Relaxed structures: P63mc MoN(10-11) on P-6m2 WC(10-11)

1 cell of MoN(10-11) on 4 of WC(10-11), with [1-210] along [1-10-1]; the film is strained by +1.9% and +0.3% in the plane and −0.3% along its normal. The learned potential PET-MAD placed the film on the substrate, for up to three pairs of terminations. DFT then relaxed up to 6 Å on each side of the interface, with the rest of the substrate held and the rest of the film rigid, and the same atoms of each slab alone.

The interface (28 C, 32 Mo, 32 N and 28 W atoms), relaxed in r2SCAN+rVV10:
120
Lattice="4.3574 3.7887 0 -2.9049 7.5774 0 0 0 40.32" pbc="T T F"
C -0.003 2.945 6.722
C 2.902 2.945 6.722
C -1.455 6.734 6.722
C 1.45 6.734 6.722
W 1.455 1.397 7.008
W 0.002 5.185 7.008
W 2.907 5.185 7.008
W 1.454 8.974 7.008
C -0.001 0.858 8.564
C -1.453 4.646 8.564
C 1.452 4.646 8.564
C 0 8.435 8.564
W -0.001 3.023 8.857
W 2.904 3.023 8.857
W -1.453 6.812 8.857
W 1.452 6.812 8.857
C 1.451 2.513 10.46
C -0.001 6.301 10.46
C 2.904 6.301 10.46
C 1.451 10.09 10.46
W 0 0.901 10.764
W -1.452 4.69 10.764
W 1.452 4.69 10.764
W 0 8.479 10.764
C 0 4.182 12.343
C 2.905 4.182 12.343
C -1.452 7.971 12.343
C 1.452 7.971 12.343
W 1.452 2.566 12.656
W 0 6.355 12.656
W 2.905 6.355 12.656
W 1.452 10.143 12.656
C 0 2.063 14.222
C -1.448 5.853 14.225
C 1.45 5.855 14.23
C 0.001 9.641 14.226
W 0.002 4.237 14.536
W 2.9 4.235 14.534
W -1.447 8.024 14.533
W 1.449 8.024 14.533
C 1.452 3.741 16.141
C 0.002 7.542 16.117
C 2.906 7.525 16.079
C 1.445 11.304 16.058
W 0.017 2.11 16.408
W -1.448 5.907 16.428
W 1.449 5.902 16.437
W -0.01 9.692 16.433
C 2.922 5.378 17.852
C 1.456 9.193 17.917
C 0.006 5.441 18.04
C 1.447 1.621 18.105
W -1.41 3.776 18.213
W 4.336 3.794 18.213
W 0.075 7.616 18.35
W 1.485 3.815 18.406
N -0.267 3.226 19.94
N 1.843 5.008 20.21
Mo 1.259 1.595 20.34
Mo -0.213 5.343 20.327
Mo 1.882 7.038 20.504
N -0.214 7.518 20.489
Mo 3.434 3.399 20.572
N 1.939 9.467 20.827
N -0.166 1.009 21.869
N 1.844 2.904 21.98
Mo -0.324 3.181 22.115
Mo 0.403 8.86 22.112
Mo -1.556 7.045 22.172
Mo 2.06 5.092 22.31
N -0.159 5.318 22.488
N 1.94 7.276 22.635
N 1.336 10.128 23.669
N -0.911 8.318 23.824
Mo 0.439 6.597 24.049
Mo -0.27 0.891 24.061
Mo 2.138 2.907 24.124
Mo -1.496 4.759 24.13
N -0.094 3.072 24.297
N 1.975 5.063 24.469
N -0.893 6.129 25.635
N 1.334 7.966 25.555
Mo 1.204 10.155 25.814
Mo 0.471 4.406 25.915
Mo 2.887 6.457 25.92
Mo -0.744 8.25 26.003
N -0.092 0.921 26.186
N 2.019 2.876 26.262
N 1.389 5.737 27.371
N -0.921 3.976 27.545
Mo 0.486 2.295 27.681
Mo 2.927 4.168 27.844
Mo -0.727 6.181 27.796
Mo 1.229 7.89 27.751
N 1.422 10.07 27.996
N -0.889 8.322 28.162
N 1.385 3.617 29.237
N 3.489 5.59 29.327
Mo 1.251 5.824 29.51
Mo -2.378 7.662 29.548
Mo -0.707 4.005 29.62
Mo 0.033 9.685 29.56
N 1.403 7.97 29.932
N -0.84 6.139 29.993
N 1.48 1.37 31.092
N 3.578 3.33 31.189
Mo 1.39 3.512 31.445
Mo -0.65 1.699 31.49
Mo 2.16 9.213 31.625
N 1.462 5.731 31.726
Mo 0.057 7.348 31.651
N -0.742 3.875 31.778
Mo 1.329 1.534 33.144
N -1.457 6.826 33.06
N 0.709 8.74 33.102
Mo 3.513 3.435 33.17
Mo -0.005 5.244 33.174
Mo 2.15 7.098 33.177
N 1.5 3.562 33.559
N 3.659 5.448 33.593

The strained slab of P63mc MoN(10-11) alone (32 Mo and 32 N atoms), relaxed in r2SCAN+rVV10:
64
Lattice="4.3574 3.7887 0 -2.9049 7.5774 0 0 0 26.88" pbc="T T F"
N -0.295 3.2 6.668
N 1.829 5.158 6.702
Mo 1.235 1.535 7.107
Mo 3.436 3.356 7.11
Mo -0.186 5.23 7.122
Mo 2.055 7.142 7.129
N -0.238 7.494 7.192
N 1.926 9.429 7.203
N -0.249 1.005 8.506
N 1.918 2.921 8.534
Mo -0.336 3.218 8.735
Mo -1.652 7.046 8.721
Mo 0.409 8.856 8.678
Mo 1.966 5.123 8.802
N -0.203 5.344 9.132
N 1.917 7.256 9.198
N 1.319 10.093 10.281
N -0.928 8.286 10.376
Mo -0.285 0.83 10.687
Mo 2.138 2.877 10.723
Mo 0.482 6.572 10.688
Mo -1.506 4.715 10.771
N -0.094 3.046 10.921
N 1.981 5.038 11.032
N -0.907 6.119 12.239
N 1.32 7.955 12.159
Mo 1.19 10.145 12.418
Mo 0.457 4.396 12.519
Mo 2.873 6.447 12.525
Mo -0.758 8.24 12.607
N -0.106 0.91 12.791
N 2.005 2.866 12.866
N 1.375 5.727 13.976
N -0.935 3.965 14.149
Mo 0.471 2.285 14.285
Mo 2.913 4.158 14.448
Mo -0.741 6.171 14.4
Mo 1.215 7.88 14.355
N 1.408 10.06 14.6
N -0.903 8.311 14.766
N 1.371 3.606 15.841
N 3.475 5.58 15.932
Mo 1.236 5.814 16.114
Mo -0.721 3.995 16.224
Mo -2.392 7.652 16.152
Mo 0.019 9.675 16.165
N 1.389 7.96 16.536
N -0.854 6.129 16.597
N 1.466 1.36 17.697
N 3.564 3.32 17.794
Mo 1.376 3.502 18.049
Mo 3.693 5.478 18.094
Mo 2.147 9.203 18.229
N 1.448 5.721 18.33
Mo 0.043 7.338 18.255
N -0.756 3.865 18.383
Mo 1.315 1.524 19.749
N -1.471 6.816 19.665
N 0.695 8.73 19.706
Mo 3.499 3.425 19.775
Mo -0.019 5.233 19.778
Mo 2.135 7.088 19.781
N 1.486 3.551 20.163
N 3.645 5.438 20.198
